Relaxed point defects in Sr2AlTaO6 (Fm-3m)

Each is one defect in a periodic cell, named by the atoms that it adds and removes. Nearby atoms may have rearranged, and its site needn't be the most stable one. Unless it was free, the lattice is the bulk crystal's, which may come from another functional.

One O vacancy (Al8O47Sr16Ta8), relaxed in r2SCAN:
79
Lattice="7.7872 0 -7.7872 -7.7872 -7.7872 0 0 7.7872 -7.7872" pbc="T T T"
O 0.038 0 -13.609
Sr 1.952 1.951 -13.624
O 3.898 3.894 -13.594
Sr 5.835 5.841 -13.628
O -0.001 -1.913 -11.681
O -1.908 0 -11.704
Al 0.004 0 -11.682
O 1.913 0 -11.674
Ta 3.891 0 -11.678
O -0.001 1.913 -11.681
O 3.898 1.98 -11.68
O 1.982 3.894 -11.681
Al 3.895 3.894 -11.681
O 5.809 3.894 -11.681
O 3.898 5.807 -11.681
O -0.009 0 -9.768
O 3.898 3.893 -9.767
O -0.001 -3.894 -9.7
Sr -1.948 -1.949 -9.736
Sr 1.944 -1.946 -9.733
O -3.897 0 -9.7
O 3.881 0 -9.7
Sr -1.948 1.949 -9.736
Sr 1.944 1.946 -9.733
Sr 5.835 1.946 -9.733
O -0.001 3.894 -9.7
Sr 1.952 5.837 -9.738
O 0.038 -5.822 -7.787
O -1.908 -3.917 -7.787
Al 0.004 -3.894 -7.787
O 1.913 -3.887 -7.787
Ta 3.891 -3.89 -7.787
O -0.009 -1.981 -7.787
O -3.897 -1.913 -7.787
O 3.881 -1.913 -7.787
Ta -7.778 0 -7.787
Al -3.901 0 -7.787
O -1.988 0 -7.787
Ta -0.009 0 -7.787
O 1.97 0 -7.787
Al 3.882 0 -7.787
O 5.785 0 -7.787
O -3.897 1.913 -7.787
O 3.881 1.913 -7.787
O -0.009 1.981 -7.787
O -1.908 3.917 -7.787
Al 0.004 3.894 -7.787
O 1.913 3.887 -7.787
Ta 3.891 3.89 -7.787
O 0.038 5.822 -7.787
O -0.001 -3.894 -5.875
O -3.897 0 -5.874
O 3.881 0 -5.874
O -0.001 3.894 -5.875
Sr -1.952 -5.841 -5.841
O -3.889 -3.894 -5.807
Sr -5.835 -1.951 -5.837
Sr -1.948 -1.949 -5.838
Sr 1.944 -1.946 -5.841
O -0.009 0 -5.806
Sr -1.948 1.949 -5.838
Sr 1.944 1.946 -5.841
O -3.889 -5.807 -3.894
O -5.805 -3.894 -3.894
Al -3.892 -3.894 -3.894
O -1.979 -3.894 -3.894
Ta 0.002 -3.894 -3.894
O -3.889 -1.98 -3.893
O -0.001 -1.913 -3.893
O -1.908 0 -3.87
Al 0.004 0 -3.893
O 1.913 0 -3.9
Ta 3.891 0 -3.897
O -0.001 1.913 -3.893
Ta 0.002 3.894 -3.894
Sr -5.835 -5.837 -1.951
O -3.889 -3.893 -1.98
O 0.038 0 -1.966
Sr -1.952 -1.946 -1.946
